Relaxed crystal structures

Gd2TeS2 (Immm), relaxed in r2SCAN:
{"group": "Immm", "cell": {"a": 4.256, "b": 5.392, "c": 13.671}, "sites": [["Gd", "4i", 0, 0, 0.1654], ["Te", "2b", 0, 0.5, 0.5], ["S", "4j", 0.5, 0, 0.2941]]}

KGdTe4 (P4/nbm), relaxed in r2SCAN:
{"group": "P4/nbm", "origin": 2, "cell": {"a": 6.886, "c": 8.805}, "sites": [["Gd", "2a", 0.25, 0.25, 0], ["K", "2b", 0.25, 0.25, 0.5], ["Te", "8m", 0.1061, -0.1061, 0.2116]]}

NaGdTe2 (R-3m), relaxed in r2SCAN:
{"group": "R-3m", "cell": {"a": 4.466, "c": 22.449}, "sites": [["Gd", "3a", 0, 0, 0], ["Na", "3b", 0, 0, 0.5], ["Te", "6c", 0, 0, 0.2549]]}

NaCa2GdTe4 (I4/mmm), relaxed in r2SCAN:
{"group": "I4/mmm", "cell": {"a": 6.328, "c": 12.818}, "sites": [["Gd", "2a", 0, 0, 0], ["Na", "2b", 0, 0, 0.5], ["Ca", "4d", 0, 0.5, 0.25], ["Te", "4c", 0, 0.5, 0], ["Te", "4e", 0, 0, 0.2409]]}

GdHfTeI5 (P1), relaxed in r2SCAN:
{"group": "P1", "cell": {"a": 7.44, "b": 7.516, "c": 8.321, "alpha": 117.04, "beta": 89.98, "gamma": 120.13}, "sites": [["Gd", "1a", 0, 0, 0], ["Hf", "1a", 0.3209, 0.6387, 0.0134], ["Te", "1a", 0.3962, 0.5041, 0.2399], ["I", "1a", 0.7099, 0.1239, 0.2316], ["I", "1a", 0.0839, 0.8153, 0.2355], ["I", "1a", 0.9259, 0.1754, 0.7522], ["I", "1a", 0.5533, 0.5071, 0.7546], ["I", "1a", 0.2229, 0.7879, 0.7553]]}

GdHfTeI5 (P2/m), relaxed in r2SCAN:
{"group": "P2/m", "cell": {"a": 7.428, "b": 12.802, "c": 7.487, "beta": 106.01}, "sites": [["Gd", "1d", 0.5, 0, 0], ["Gd", "1b", 0, 0.5, 0], ["Hf", "2i", 0, 0.1591, 0], ["Te", "2m", 0.2196, 0, 0.234], ["I", "4o", 0.7526, 0.1665, 0.2378], ["I", "4o", 0.2237, 0.3138, 0.2356], ["I", "2n", 0.7487, 0.5, 0.2414]]}

GdTiTeI5 (P1), relaxed in r2SCAN:
{"group": "P1", "cell": {"a": 7.355, "b": 7.415, "c": 8.183, "alpha": 117.32, "beta": 89.48, "gamma": 120.1}, "sites": [["Gd", "1a", 0, 0, 0], ["Ti", "1a", 0.3312, 0.6513, 0.0292], ["Te", "1a", 0.4068, 0.5261, 0.2464], ["I", "1a", 0.7115, 0.1319, 0.2396], ["I", "1a", 0.098, 0.8309, 0.247], ["I", "1a", 0.9436, 0.2049, 0.7679], ["I", "1a", 0.5553, 0.5137, 0.764], ["I", "1a", 0.2417, 0.809, 0.7621]]}

NaSr2GdTe4 (I4/mmm), relaxed in r2SCAN:
{"group": "I4/mmm", "cell": {"a": 6.5, "c": 13.281}, "sites": [["Gd", "2a", 0, 0, 0], ["Na", "2b", 0, 0, 0.5], ["Sr", "4d", 0, 0.5, 0.25], ["Te", "4c", 0, 0.5, 0], ["Te", "4e", 0, 0, 0.233]]}

GdTeI6 (P1), relaxed in r2SCAN:
{"group": "P1", "cell": {"a": 7.608, "b": 8.3, "c": 7.598, "alpha": 114.06, "beta": 116.32, "gamma": 64.24}, "sites": [["Gd", "1a", 0, 0, 0], ["Te", "1a", 0.3444, 0.9982, 0.6526], ["I", "1a", 0.085, 0.7295, 0.2111], ["I", "1a", 0.2592, 0.2291, 0.3918], ["I", "1a", 0.4029, 0.7554, 0.8816], ["I", "1a", 0.6148, 0.2768, 0.0762], ["I", "1a", 0.7523, 0.7716, 0.5941], ["I", "1a", 0.9593, 0.238, 0.7458]]}

GdTeI6 (P1), relaxed in r2SCAN:
{"group": "P1", "cell": {"a": 7.603, "b": 13.658, "c": 8.672, "alpha": 123.81, "beta": 88.48, "gamma": 93.61}, "sites": [["Gd", "1a", 0, 0, 0], ["Gd", "1a", 0.5, 0.5014, 0.0003], ["Te", "1a", -0.0172, 0.3288, 0.0018], ["Te", "1a", 0.4816, 0.8284, 0.0017], ["I", "1a", 0.1551, 0.2412, 0.2687], ["I", "1a", 0.6597, 0.0641, 0.2444], ["I", "1a", 0.1584, 0.9123, 0.2301], ["I", "1a", 0.8225, 0.0829, 0.7728], ["I", "1a", 0.284, 0.9004, 0.7217], ["I", "1a", 0.7936, 0.7545, 0.7618], ["I", "1a", 0.6552, 0.7424, 0.2703], ["I", "1a", 0.1603, 0.5643, 0.2452], ["I", "1a", 0.6587, 0.4128, 0.2285], ["I", "1a", 0.3207, 0.5827, 0.7714], ["I", "1a", 0.7841, 0.4012, 0.7227], ["I", "1a", 0.2942, 0.2555, 0.7619]]}

TlSr2GdTe4 (I4/mmm), relaxed in r2SCAN:
{"group": "I4/mmm", "cell": {"a": 6.594, "c": 13.338}, "sites": [["Gd", "2a", 0, 0, 0], ["Tl", "2b", 0, 0, 0.5], ["Sr", "4d", 0, 0.5, 0.25], ["Te", "4c", 0, 0.5, 0], ["Te", "4e", 0, 0, 0.2312]]}

GdZrTeI5 (P1), relaxed in r2SCAN:
{"group": "P1", "cell": {"a": 7.457, "b": 7.526, "c": 8.324, "alpha": 117.11, "beta": 89.93, "gamma": 120.02}, "sites": [["Gd", "1a", 0, 0, 0], ["Zr", "1a", 0.3245, 0.6431, 0.0178], ["Te", "1a", 0.3975, 0.506, 0.2432], ["I", "1a", 0.7164, 0.131, 0.2361], ["I", "1a", 0.0868, 0.8241, 0.2413], ["I", "1a", 0.9277, 0.1776, 0.7543], ["I", "1a", 0.5584, 0.51, 0.7553], ["I", "1a", 0.2259, 0.7943, 0.7562]]}
